Relaxed structures: Cmcm SrSn(010) on Pm-3m Ti3AlN(111)

4 cells of SrSn(010) on 3 of Ti3AlN(111), with [102] along [1-21]; the film is strained by −0.7% and −3.1% in the plane and +1.0% along its normal. The learned potential PET-MAD placed the film on the substrate, for up to three pairs of terminations. DFT then relaxed up to 6 Å on each side of the interface, with the rest of the substrate held and the rest of the film rigid, and the same atoms of each slab alone.

The interface (15 Al, 15 N, 16 Sn, 16 Sr and 45 Ti atoms), relaxed in r2SCAN+rVV10:
107
Lattice="0 10.0665 0 -8.7179 -5.0332 0 0 0 35.84" pbc="T T F"
N -8.715 -5.031 6.829
N -5.809 0.003 6.829
N -2.903 5.036 6.829
Ti -7.253 -4.187 7.704
Ti -5.811 -1.688 7.698
Ti -7.273 0.847 7.704
Ti -4.348 0.846 7.704
Ti -1.462 0.847 7.704
Ti -8.717 3.345 7.698
Ti -2.905 3.345 7.698
Ti -4.367 5.88 7.704
Ti -1.442 5.879 7.704
Al -8.714 -1.674 7.807
Al -2.902 -1.674 7.807
Al -5.808 3.359 7.807
N -5.81 -3.352 8.932
N -8.716 1.681 8.932
N -2.904 1.681 8.932
Ti -7.261 -2.511 10.142
Ti -4.356 -2.513 10.134
Ti -8.713 0.003 10.139
Ti -2.901 0.003 10.139
Ti -7.263 2.52 10.134
Ti -4.356 2.522 10.142
Ti -1.451 2.52 10.134
Ti -5.806 5.036 10.139
Ti -1.45 7.555 10.142
Al -8.715 -5.029 10.156
Al -5.809 0.004 10.156
Al -2.903 5.037 10.156
N -8.716 -1.677 11.325
N -2.905 -1.677 11.325
N -5.81 3.356 11.325
Al -5.797 -3.348 12.494
Ti -7.253 -0.864 12.511
Ti -4.332 -0.8 12.516
Ti -1.437 -0.824 12.492
Al -8.716 1.664 12.494
Ti -5.85 1.708 12.545
Al -2.917 1.686 12.514
Ti -0.003 1.659 12.491
Ti -7.29 4.21 12.493
Ti -4.402 4.213 12.547
Ti -1.471 4.154 12.517
Ti -2.877 6.716 12.51
N -5.808 0.011 13.692
N -0.016 0.011 13.726
N -2.912 5.028 13.692
Ti -5.745 -1.686 14.829
Ti -8.704 3.295 14.798
Ti -1.411 5.821 14.83
Ti -7.205 5.891 14.799
Al -2.913 -1.646 14.896
Ti -7.256 0.786 14.893
Ti -4.37 0.89 14.877
Ti -1.491 0.861 14.896
Ti -2.954 3.343 14.878
Al -0.029 3.348 14.896
Ti -4.307 5.893 14.894
Al -5.82 3.362 14.994
N -8.692 1.602 16.078
N -5.732 6.729 16.077
N -2.967 1.715 16.157
Ti -7.297 -2.477 16.973
Ti -1.501 7.561 16.973
Al -5.812 -0.021 17.108
Al -2.886 5.046 17.108
Al -0.022 0.014 17.242
Ti -2.962 -0.02 17.253
Ti -7.286 2.552 17.262
Ti -1.461 2.575 17.254
Ti -5.849 5.038 17.264
Ti -4.38 2.531 17.447
Ti -8.7 0.059 17.474
Ti -4.4 7.506 17.475
Sr -7.63 -3.168 19.929
Sr -1.067 8.201 19.929
Sr -5.537 0.469 20.038
Sn -2.348 1.361 19.959
Sn -6.358 3.676 19.951
Sr -3.17 4.568 20.038
Sn -4.352 -2.506 20.398
Sn -0.002 5.03 20.397
Sn -3.221 -0.57 22.324
Sn -7.58 1.943 22.319
Sn -1.112 3.084 22.326
Sn -5.467 5.602 22.321
Sr -6.54 -1.282 23.077
Sr -4.348 2.516 23.053
Sr -8.702 5.031 23.116
Sr -2.155 6.314 23.077
Sr -3.26 -0.629 25.798
Sr -7.619 1.888 25.798
Sr -1.081 3.146 25.798
Sr -5.439 5.663 25.798
Sn -6.529 -1.257 26.533
Sn -4.349 2.518 26.533
Sn -8.708 5.034 26.533
Sn -2.17 6.293 26.533
Sn -7.616 -3.144 28.502
Sn -5.436 0.631 28.502
Sn -3.257 4.406 28.502
Sn -1.077 8.181 28.502
Sr -8.707 0 29.036
Sr -2.168 1.258 29.036
Sr -6.527 3.775 29.036
Sr -4.348 7.55 29.036

The strained slab of Cmcm SrSn(010) alone (16 Sn and 16 Sr atoms), relaxed in r2SCAN+rVV10:
32
Lattice="0 10.0665 0 -8.7179 -5.0332 0 0 0 22.4" pbc="T T F"
Sr -7.653 -3.128 6.558
Sr -5.473 0.647 6.558
Sr -3.294 4.422 6.558
Sr -1.114 8.197 6.558
Sn -4.383 -2.499 7.141
Sn -2.204 1.276 7.141
Sn -6.563 3.793 7.141
Sn -0.024 5.051 7.141
Sn -3.294 -0.611 9.102
Sn -7.653 1.905 9.102
Sn -1.115 3.164 9.102
Sn -5.474 5.68 9.102
Sr -6.563 -1.241 9.843
Sr -0.025 0.018 9.843
Sr -4.384 2.534 9.843
Sr -2.204 6.309 9.843
Sr -3.296 -0.614 12.555
Sr -7.655 1.903 12.555
Sr -1.116 3.161 12.555
Sr -5.475 5.678 12.555
Sn -6.564 -1.242 13.291
Sn -0.026 0.016 13.291
Sn -4.385 2.533 13.291
Sn -2.205 6.308 13.291
Sn -7.652 -3.129 15.26
Sn -5.472 0.646 15.26
Sn -3.293 4.421 15.26
Sn -1.113 8.196 15.26
Sr -4.384 -2.502 15.794
Sr -2.204 1.273 15.794
Sr -6.563 3.79 15.794
Sr -0.025 5.048 15.794

The interface (15 Al, 15 N, 16 Sn, 16 Sr and 45 Ti atoms), relaxed in r2SCAN+rVV10:
107
Lattice="0 10.0665 0 -8.7179 -5.0332 0 0 0 35.84" pbc="T T F"
Al -5.804 -3.35 7.052
Al -8.71 1.683 7.052
Al -2.898 1.683 7.052
Ti -8.711 -3.345 7.229
Ti -7.264 -0.835 7.226
Ti -4.344 -0.836 7.234
Ti -1.452 -0.835 7.226
Ti -5.805 1.688 7.229
Ti -7.25 4.198 7.234
Ti -4.358 4.198 7.226
Ti -1.438 4.198 7.234
Ti -2.899 6.722 7.229
N -5.811 0.005 8.367
N 0.001 0.005 8.367
N -2.905 5.038 8.367
Ti -7.265 -4.191 9.539
Al -8.713 -1.673 9.53
Ti -5.808 -1.674 9.54
Al -2.901 -1.673 9.53
Ti -7.262 0.842 9.543
Ti -4.359 0.842 9.539
Ti -1.45 0.842 9.543
Ti -8.714 3.359 9.54
Al -5.807 3.36 9.53
Ti -2.902 3.359 9.54
Ti -4.356 5.875 9.543
Ti -1.453 5.876 9.539
N -5.811 -3.355 10.71
N -8.717 1.678 10.71
N -2.905 1.678 10.71
Ti -7.265 -2.517 11.89
Ti -4.359 -2.517 11.89
Al -5.812 0 11.89
Ti -2.906 0 11.89
Al 0 0 11.89
Ti -7.265 2.517 11.89
Ti -4.359 2.517 11.89
Ti -1.453 2.517 11.89
Ti -5.812 5.033 11.89
Al -2.906 5.033 11.89
Ti 0 5.033 11.89
Ti -1.453 7.55 11.89
N -2.911 -1.675 13.085
N -5.816 3.358 13.079
N -0.005 3.357 13.079
Al -5.795 -3.34 14.242
Al -2.911 1.655 14.242
Ti -2.902 6.662 14.207
Ti -1.408 9.246 14.208
Ti -8.662 -3.348 14.27
Ti -7.275 -0.819 14.261
Ti -4.376 -0.829 14.273
Ti -5.835 1.676 14.261
Ti -4.338 4.142 14.269
Ti -1.459 4.148 14.295
Ti -7.228 4.222 14.296
Al -0.018 6.721 14.272
N -5.851 0.022 15.498
N -2.902 4.972 15.505
N -8.664 5.06 15.506
Ti -1.477 0.877 16.516
Al -5.821 3.371 16.525
Al -0.018 3.355 16.525
Ti -4.404 5.871 16.516
Al -2.913 -1.675 16.568
Ti -1.486 5.903 16.634
Ti -0.044 8.403 16.637
Ti -5.882 -1.639 16.701
Ti -4.429 0.877 16.704
Ti -7.231 0.819 16.811
Ti -7.421 -4.245 17.022
Ti -2.94 3.515 17.02
N -2.898 1.673 17.514
N -5.803 6.706 17.513
N -0.02 6.722 17.623
Sn -5.772 -0.02 19.388
Sr -6.974 3.081 19.527
Sr -0.342 4.508 19.525
Sr -2.389 0.492 19.621
Sr -4.518 6.862 19.618
Sn -7.922 -3.839 20.161
Sn -3.539 3.754 20.163
Sn -1.384 7.517 20.551
Sn -6.733 -1.815 21.874
Sn -4.695 1.715 21.882
Sn -2.494 5.517 22.287
Sn -0.208 9.478 22.287
Sr -7.886 1.204 22.833
Sr -1.342 2.472 22.786
Sr -5.712 4.969 22.786
Sr -3.551 -1.299 22.882
Sr -6.807 -1.936 25.573
Sr -4.627 1.839 25.573
Sr -2.448 5.614 25.573
Sr -0.268 9.389 25.573
Sn -3.537 -1.306 26.308
Sn -7.896 1.211 26.308
Sn -1.358 2.469 26.308
Sn -5.717 4.986 26.308
Sn -2.445 0.583 28.277
Sn -6.804 3.099 28.277
Sn -0.265 4.358 28.277
Sn -4.624 6.874 28.277
Sr -7.895 -3.823 28.811
Sr -5.715 -0.048 28.811
Sr -3.536 3.726 28.811
Sr -1.356 7.502 28.811
